Relaxed surfaces of MgCl7Cs9As8 (P-42m)

Miller indices refer to the conventional cell with roughly a = 7.0 Å, c = 20.4 Å. A slab's termination, or an adsorbate's site, needn't be the most stable one. Unless it was free, the lattice is the bulk crystal's, which may come from another functional.

A (001) slab (16 As, 14 Cl, 18 Cs and 2 Mg atoms), relaxed in r2SCAN+rVV10 with the first 24 atoms held:
50
Lattice="7.0268 0 0 0 14.0537 0 0 0 36.9749" pbc="T T F"
Cs 3.513 0 14.789
Cs 0 3.513 14.789
Cs 3.513 7.027 14.789
Cs 0 10.54 14.789
Cl 3.513 3.513 14.906
Cl 3.513 10.54 14.906
Cl 1.316 1.316 17.098
Cl 5.711 5.711 17.098
Cl 1.316 8.343 17.098
Cl 5.711 12.738 17.098
Mg 0 0 18.487
Cs 3.513 3.513 18.487
Mg 0 7.027 18.487
Cs 3.513 10.54 18.487
Cl 5.711 1.316 19.877
Cl 1.316 5.711 19.877
Cl 5.711 8.343 19.877
Cl 1.316 12.738 19.877
Cl 3.513 3.513 22.069
Cl 3.513 10.54 22.069
Cs 3.513 0 22.185
Cs 0 3.513 22.185
Cs 3.513 7.027 22.185
Cs 0 10.54 22.185
Cl 2.362 10.617 8.327
Cs 5.927 9.96 8.479
Cs 2.021 13.76 9.266
As 5.318 1.04 10.394
As 4.936 7.021 10.625
As 5.382 12.774 10.941
Cs 2.95 3.949 11.541
As 6.335 5.368 11.586
Cs 2.624 9.954 11.615
As 0.077 1.43 11.887
As 5.973 8.653 12.008
As 0.174 13.174 12.411
As 0.309 6.983 12.998
As 6.718 14.01 23.977
As 6.853 6.147 24.564
As 1.054 1.626 24.966
As 6.95 8.456 25.087
Cs 4.403 2.927 25.36
Cs 4.077 10.976 25.434
As 0.692 12.395 25.389
As 1.644 5.747 26.034
As 2.091 14.048 26.35
As 1.709 8.067 26.581
Cs 5.006 6.733 27.709
Cs 1.1 2.933 28.496
Cl 4.665 3.59 28.648

A (001) slab (8 As, 7 Cl, 9 Cs and 1 Mg atoms), relaxed in r2SCAN+rVV10 with the first 9 atoms held:
25
Lattice="7.0268 0 0 0 7.0268 0 0 0 33.6713" pbc="T T F"
Cl 5.711 1.316 13.794
Cl 1.316 5.711 13.794
Mg 0 0 15.184
Cs 3.513 3.513 15.184
Cl 1.316 1.316 16.573
Cl 5.711 5.711 16.573
Cl 3.513 3.513 18.765
Cs 3.513 0 18.882
Cs 0 3.513 18.882
Cs 3.513 3.513 7.973
As 1.681 0.003 8.264
As 0.003 1.681 8.264
As 7.024 5.346 8.264
As 5.346 7.024 8.264
Cs 3.513 0 11.453
Cs 0 3.513 11.453
Cl 3.513 3.513 11.505
Cs 3.513 3.513 22.101
As 1.686 0 22.234
As 5.34 0 22.234
As 0 1.686 22.234
As 0 5.34 22.234
Cs 3.513 0 25.358
Cs 0 3.513 25.358
Cl 3.513 3.513 25.578

A (110) slab (24 As, 21 Cl, 27 Cs and 3 Mg atoms), relaxed in r2SCAN+rVV10 with the first 33 atoms held:
75
Lattice="9.9374 0 0 0 20.5949 0 0 0 31.2862" pbc="T T F"
Cl 4.969 1.389 12.535
Cs 2.484 3.698 13.159
Cs 7.453 3.698 13.159
Cs 2.484 10.297 13.159
Cs 7.453 10.297 13.159
Cs 2.484 16.897 13.159
Cs 7.453 16.897 13.159
Cl 0 1.389 13.782
As 1.188 6.994 14.455
As 8.749 6.994 14.455
As 1.188 13.601 14.455
As 8.749 13.601 14.455
Mg 0 0 15.643
Cs 4.969 0 15.643
Cl 4.969 3.582 15.643
Cs 4.969 6.943 15.643
Cl 4.969 10.297 15.643
Cs 4.969 13.652 15.643
Cl 4.969 17.013 15.643
Cl 1.861 19.205 15.643
Cl 8.076 19.205 15.643
As 1.188 6.994 16.831
As 8.749 6.994 16.831
As 1.188 13.601 16.831
As 8.749 13.601 16.831
Cl 0 1.389 17.504
Cs 2.484 3.698 18.127
Cs 7.453 3.698 18.127
Cs 2.484 10.297 18.127
Cs 7.453 10.297 18.127
Cs 2.484 16.897 18.127
Cs 7.453 16.897 18.127
Cl 4.969 1.389 18.751
Cs 6.65 3.345 8.944
As 5.122 6.681 8.935
As 5.376 13.952 8.87
Cs 7.088 17.205 8.954
Cl 3.809 1.008 9.086
Cs 6.385 10.304 9.429
Cl 7.362 0.04 9.733
As 3.675 12.847 10.062
As 3.568 7.941 10.177
Mg 5.2 0.028 10.646
Cs 0.736 0.216 10.588
Cl 9.727 3.547 10.643
Cl 9.728 10.346 10.818
As 6.689 14.029 10.848
As 6.504 6.498 10.862
Cs 0.171 6.962 10.878
Cs 0.309 13.695 10.924
Cl 9.906 17.316 10.87
Cl 4.814 18.406 11.244
As 4.907 7.717 12.12
As 4.946 12.974 12.063
As 4.907 7.717 19.166
As 4.946 12.974 19.224
Cl 4.814 18.406 20.042
As 6.504 6.498 20.424
Cs 0.171 6.962 20.409
Cs 0.309 13.695 20.363
As 6.689 14.029 20.438
Cl 9.906 17.316 20.416
Cl 9.728 10.346 20.469
Mg 5.2 0.028 20.64
Cl 9.727 3.547 20.643
Cs 0.736 0.216 20.698
As 3.568 7.941 21.109
As 3.675 12.847 21.224
Cl 7.362 0.04 21.553
Cs 6.385 10.304 21.857
Cl 3.809 1.008 22.2
Cs 6.65 3.345 22.342
Cs 7.088 17.205 22.332
As 5.122 6.681 22.351
As 5.376 13.952 22.416

A (103) slab (24 As, 21 Cl, 27 Cs and 3 Mg atoms), relaxed in r2SCAN+rVV10 with the first 33 atoms held:
75
Lattice="7.0268 0 0 0 29.4709 0 0 0 31.2228" pbc="T T F"
Cl 1.316 14.422 12.614
Cs 3.513 6.782 12.966
Cs 3.513 2.001 13.1
Cs 3.513 11.879 13.156
Cs 3.513 21.757 13.212
Cs 3.513 26.614 13.156
Cs 3.513 16.976 13.346
Cl 1.316 9.336 13.698
As 0 0.654 14.345
As 0 20.482 14.529
Cs 0 4.268 15.421
Cl 3.513 4.35 15.505
Cl 5.711 7.454 15.537
As 1.681 28.923 15.519
As 5.346 28.923 15.519
Mg 0 9.366 15.611
Cs 0 24.101 15.611
Cl 3.513 24.101 15.611
Cl 5.711 11.278 15.686
Cl 3.513 14.382 15.718
As 1.681 19.28 15.704
As 5.346 19.28 15.704
Cs 0 14.463 15.801
As 0 27.721 16.694
As 0 18.077 16.878
Cl 1.316 9.395 17.525
Cs 3.513 1.755 17.877
Cs 3.513 26.446 18.011
Cs 3.513 6.853 18.067
Cs 3.513 16.731 18.122
Cs 3.513 21.588 18.067
Cs 3.513 11.95 18.257
Cl 1.316 4.31 18.608
Cs 3.736 16.686 8.928
Cs 4.679 4.874 8.96
Cl 0.317 16.349 9.08
Cs 2.463 25.777 9.246
As 1.107 3.427 9.708
As 1.205 5.804 9.703
As 6.368 23.587 9.778
As 5.929 25.901 10.019
Cs 0.385 9.273 10.498
Cl 3.501 19.422 10.72
Cs 0.034 20.078 10.711
Cl 3.261 28.951 10.667
Cl 3.976 9.332 10.75
Cs 6.843 29.373 10.769
Cl 4.839 14.396 11.1
Mg 6.862 15.546 11.247
As 6.852 3.51 11.71
As 6.959 5.881 11.712
As 0.5 23.614 11.848
As 0.05 25.934 12.106
Cl 6.704 17.418 12.564
As 6.066 23.94 19.087
Cl 4.933 3.811 19.819
As 1.289 23.977 19.833
Cs 6.979 20.186 20.047
As 0.9 14.21 20.055
Cl 6.481 7.076 20.279
Cs 6.982 0.904 20.35
Mg 6.94 4.803 20.443
Cl 3.409 19.181 20.37
Cl 3.391 28.862 20.397
As 6.498 16.051 20.5
Cs 0.375 10.085 20.773
Cl 3.869 10.348 21.052
As 5.335 23.341 21.261
As 0.551 23.427 22.023
Cl 0.721 3.614 22.234
Cs 3.156 26.082 22.249
As 0.774 13.572 22.353
Cs 2.849 16.771 22.416
As 6.391 15.435 22.792
Cs 4.206 12.518 23.346
